Relaxed structures: P63mc ZnO(10-10) on Pmn21 Ag3AsS4(110)

4 cells of ZnO(10-10) on 1 of Ag3AsS4(110), with [1-210] along [001]; the film is strained by +1.5% and +0.0% in the plane and −0.8% along its normal. The learned potential PET-MAD placed the film on the substrate, for up to three pairs of terminations. DFT then relaxed up to 6 Å on each side of the interface, with the rest of the substrate held and the rest of the film rigid, and the same atoms of each slab alone.

The interface (30 Ag, 10 As, 64 O, 40 S and 64 Zn atoms), relaxed in r2SCAN+rVV10:
208
Lattice="6.5578 0 0 0 10.4021 0 0 0 60.48" pbc="T T F"
S 2.798 2.769 6.834
S 5.921 5.579 7.374
Ag 0.498 3.378 7.491
Ag 3.591 4.848 7.914
S 2.797 9.885 7.92
S 5.715 1.354 8.231
As 3.52 1.472 8.427
Ag 0.576 9.774 8.935
As 0.047 6.075 9.376
S 2.232 6.231 9.435
S 5.712 8.028 9.873
Ag 3.195 8.555 9.95
Ag 0.325 2.278 10.319
S 2.84 2.079 10.458
S 5.893 4.583 10.826
Ag 3.326 4.545 11.02
Ag 6.533 8.968 12.052
S 2.553 8.712 12.336
Ag 3.615 0.571 12.438
S 6.068 1.024 12.435
Ag 0.336 5.274 12.99
S 2.789 5.317 13.441
As 3.467 7.378 13.816
S 5.651 7.382 13.812
As 0.188 1.609 14.446
S 2.372 1.605 14.45
S 6.068 3.67 14.82
Ag 3.615 3.713 15.271
S 2.789 7.963 15.827
Ag 0.336 8.416 15.824
S 5.832 0.275 15.925
Ag 3.254 0.018 16.209
Ag 6.533 4.303 17.226
S 2.553 4.047 17.51
Ag 3.615 6.307 17.611
S 6.068 6.761 17.608
Ag 0.336 0.608 18.164
S 2.789 0.652 18.615
As 3.467 2.713 18.989
S 5.651 2.716 18.985
As 0.188 7.345 19.619
S 2.372 7.342 19.623
S 6.068 9.406 19.994
Ag 3.615 9.45 20.445
S 2.789 3.297 21.001
Ag 0.336 3.75 20.997
S 5.832 6.011 21.099
Ag 3.254 5.755 21.383
Ag 6.533 10.039 22.399
S 2.553 9.783 22.683
Ag 3.615 1.642 22.784
S 6.068 2.095 22.781
Ag 0.336 6.345 23.337
S 2.789 6.388 23.788
As 3.467 8.449 24.162
S 5.651 8.453 24.159
As 0.188 2.679 24.793
S 2.372 2.676 24.797
S 6.068 4.74 25.167
Ag 3.615 4.784 25.618
S 2.789 9.033 26.174
Ag 0.336 9.487 26.171
S 5.832 1.345 26.272
Ag 3.304 1.05 26.444
Ag 0.016 5.206 27.651
S 2.588 5.243 27.861
S 6.089 7.807 27.969
Ag 3.577 7.601 28.192
Ag 0.325 1.984 28.45
S 2.788 1.687 28.812
As 3.361 3.744 29.262
S 5.528 3.896 29.57
As 0.066 8.763 29.876
S 5.955 0.36 30.167
S 2.298 8.623 30.176
Ag 3.489 0.432 30.986
S 2.301 4.081 31.162
Ag 0.173 5.388 31.239
S 5.645 7.622 31.46
Ag 2.825 6.764 31.633
O 3.122 0.337 33.282
Zn 3.116 3.749 33.388
Zn 6.319 8.887 33.35
O 6.383 0.364 33.483
O 6.388 5.462 33.587
O 3.123 5.684 33.563
Zn 3.073 8.854 33.571
Zn 6.393 3.584 33.761
Zn 1.489 0.959 34.166
Zn 4.73 0.954 34.206
O 4.667 2.958 34.246
O 1.547 2.955 34.281
O 1.397 8.197 34.261
O 4.712 8.202 34.345
Zn 1.434 6.228 34.351
Zn 4.792 6.239 34.354
O 1.477 0.399 36.126
O 4.728 0.412 36.15
Zn 1.487 3.598 36.184
Zn 4.716 3.593 36.176
O 1.464 5.568 36.216
O 4.742 5.56 36.217
Zn 1.432 8.839 36.154
Zn 4.736 8.85 36.202
Zn 6.389 0.991 37.027
O 6.379 2.979 37.033
O 3.076 8.197 37.048
Zn 3.093 0.989 37.05
O 3.103 2.969 37.07
Zn 3.104 6.22 37.065
Zn 6.38 6.204 37.07
O 6.374 8.185 37.057
O 3.099 0.383 38.926
O 6.378 0.383 38.926
Zn 3.098 3.598 38.927
Zn 6.377 3.598 38.927
O 3.099 5.584 38.926
O 6.378 5.584 38.926
Zn 3.098 8.799 38.927
Zn 6.377 8.799 38.927
Zn 1.459 0.998 39.829
Zn 4.738 0.998 39.829
O 1.459 2.984 39.83
O 4.738 2.984 39.83
Zn 1.459 6.199 39.829
Zn 4.738 6.199 39.829
O 1.459 8.185 39.83
O 4.738 8.185 39.83
O 1.459 0.383 41.703
O 4.738 0.383 41.703
Zn 1.459 3.598 41.703
Zn 4.738 3.598 41.703
O 1.459 5.584 41.703
O 4.738 5.584 41.703
Zn 1.459 8.799 41.703
Zn 4.738 8.799 41.703
Zn 3.099 0.998 42.605
Zn 6.377 0.998 42.605
O 3.099 2.984 42.607
O 6.378 2.984 42.607
Zn 3.099 6.199 42.605
Zn 6.377 6.199 42.605
O 3.099 8.185 42.607
O 6.378 8.185 42.607
O 3.099 0.383 44.479
O 6.378 0.383 44.479
Zn 3.098 3.598 44.48
Zn 6.377 3.598 44.48
O 3.099 5.584 44.479
O 6.378 5.584 44.479
Zn 3.098 8.799 44.48
Zn 6.377 8.799 44.48
Zn 1.459 0.998 45.381
Zn 4.738 0.998 45.381
O 1.459 2.984 45.383
O 4.738 2.984 45.383
Zn 1.459 6.199 45.381
Zn 4.738 6.199 45.381
O 1.459 8.185 45.383
O 4.738 8.185 45.383
O 1.459 0.383 47.255
O 4.738 0.383 47.255
Zn 1.459 3.598 47.256
Zn 4.738 3.598 47.256
O 1.459 5.584 47.255
O 4.738 5.584 47.255
Zn 1.459 8.799 47.256
Zn 4.738 8.799 47.256
Zn 3.099 0.998 48.158
Zn 6.377 0.998 48.158
O 3.099 2.984 48.159
O 6.378 2.984 48.159
Zn 3.099 6.199 48.158
Zn 6.377 6.199 48.158
O 3.099 8.185 48.159
O 6.378 8.185 48.159
O 3.098 0.372 50.022
O 6.377 0.372 50.022
Zn 3.099 3.587 50.047
Zn 6.378 3.587 50.047
O 3.098 5.573 50.022
O 6.377 5.573 50.022
Zn 3.099 8.788 50.047
Zn 6.378 8.788 50.047
Zn 1.458 1.019 50.864
Zn 4.737 1.019 50.864
O 1.46 2.984 50.931
O 4.738 2.984 50.931
Zn 1.458 6.22 50.864
Zn 4.737 6.22 50.864
O 1.46 8.185 50.931
O 4.738 8.185 50.931
O 1.458 0.379 52.778
O 4.737 0.379 52.778
O 1.458 5.58 52.778
O 4.737 5.58 52.778
Zn 1.459 3.607 52.889
Zn 4.738 3.607 52.889
Zn 1.459 8.808 52.889
Zn 4.738 8.808 52.889
Zn 3.097 1.181 53.349
Zn 6.376 1.181 53.349
Zn 3.097 6.382 53.349
Zn 6.376 6.382 53.349
O 3.098 3.001 53.649
O 6.377 3.001 53.649
O 3.098 8.202 53.649
O 6.377 8.202 53.649

The strained slab of P63mc ZnO(10-10) alone (64 O and 64 Zn atoms), relaxed in r2SCAN+rVV10:
128
Lattice="6.5578 0 0 0 10.4021 0 0 0 33.6" pbc="T T F"
O 3.1 0.392 6.694
O 6.38 0.391 6.694
O 3.1 5.592 6.693
O 6.38 5.593 6.694
Zn 3.1 3.772 6.994
Zn 6.379 3.772 6.993
Zn 3.101 8.974 6.996
Zn 6.379 8.972 6.994
Zn 1.461 0.998 7.454
Zn 4.74 0.998 7.454
Zn 1.462 6.199 7.454
Zn 4.74 6.198 7.453
O 1.46 2.97 7.564
O 4.74 2.971 7.564
O 1.462 8.171 7.564
O 4.739 8.171 7.563
O 1.462 0.374 9.412
O 4.742 0.374 9.412
O 1.463 5.574 9.412
O 4.742 5.575 9.412
Zn 1.461 3.61 9.478
Zn 4.74 3.611 9.478
Zn 1.461 8.812 9.478
Zn 4.74 8.812 9.478
Zn 3.101 0.978 10.296
Zn 6.381 0.978 10.296
O 3.101 2.963 10.32
O 6.38 2.964 10.32
Zn 3.102 6.179 10.296
Zn 6.381 6.179 10.296
O 3.101 8.165 10.32
O 6.379 8.165 10.32
O 3.102 0.375 12.184
O 6.38 0.375 12.184
Zn 3.101 3.59 12.185
Zn 6.38 3.59 12.185
O 3.102 5.576 12.184
O 6.38 5.576 12.184
Zn 3.101 8.791 12.185
Zn 6.38 8.791 12.185
Zn 1.462 0.99 13.086
Zn 4.741 0.99 13.086
O 1.462 2.976 13.088
O 4.741 2.976 13.088
Zn 1.462 6.191 13.086
Zn 4.741 6.191 13.086
O 1.462 8.177 13.088
O 4.741 8.177 13.088
O 1.462 0.375 14.96
O 4.741 0.375 14.96
Zn 1.462 3.59 14.961
Zn 4.741 3.59 14.961
O 1.462 5.576 14.96
O 4.741 5.576 14.96
Zn 1.462 8.791 14.961
Zn 4.741 8.791 14.961
Zn 3.101 0.99 15.863
Zn 6.38 0.99 15.863
O 3.102 2.976 15.864
O 6.38 2.976 15.864
Zn 3.101 6.191 15.863
Zn 6.38 6.191 15.863
O 3.102 8.177 15.864
O 6.38 8.177 15.864
O 3.102 0.375 17.736
O 6.38 0.375 17.736
Zn 3.101 3.59 17.737
Zn 6.38 3.59 17.737
O 3.102 5.576 17.736
O 6.38 5.576 17.736
Zn 3.101 8.791 17.737
Zn 6.38 8.791 17.737
Zn 1.462 0.99 18.639
Zn 4.741 0.99 18.639
O 1.462 2.976 18.641
O 4.741 2.976 18.641
Zn 1.462 6.191 18.639
Zn 4.741 6.191 18.639
O 1.462 8.177 18.641
O 4.741 8.177 18.641
O 1.462 0.375 20.513
O 4.741 0.375 20.513
Zn 1.462 3.59 20.514
Zn 4.741 3.59 20.514
O 1.462 5.576 20.513
O 4.741 5.576 20.513
Zn 1.462 8.791 20.514
Zn 4.741 8.791 20.514
Zn 3.101 0.99 21.415
Zn 6.38 0.99 21.415
O 3.102 2.976 21.417
O 6.38 2.976 21.417
Zn 3.101 6.191 21.415
Zn 6.38 6.191 21.415
O 3.102 8.177 21.417
O 6.38 8.177 21.417
O 3.101 0.364 23.28
O 6.38 0.364 23.28
Zn 3.101 3.579 23.305
Zn 6.38 3.579 23.305
O 3.101 5.565 23.28
O 6.38 5.565 23.28
Zn 3.101 8.78 23.305
Zn 6.38 8.78 23.305
Zn 1.461 1.012 24.122
Zn 4.739 1.012 24.122
Zn 1.461 6.213 24.122
Zn 4.739 6.213 24.122
O 1.462 2.976 24.189
O 4.741 2.976 24.189
O 1.462 8.177 24.189
O 4.741 8.177 24.189
O 1.461 0.371 26.036
O 4.74 0.371 26.036
O 1.461 5.572 26.036
O 4.74 5.572 26.036
Zn 1.462 3.599 26.146
Zn 4.74 3.599 26.146
Zn 1.462 8.8 26.146
Zn 4.74 8.8 26.146
Zn 3.1 1.173 26.606
Zn 6.379 1.173 26.606
Zn 3.1 6.374 26.606
Zn 6.379 6.374 26.606
O 3.101 2.993 26.907
O 6.38 2.993 26.907
O 3.101 8.194 26.907
O 6.38 8.194 26.907
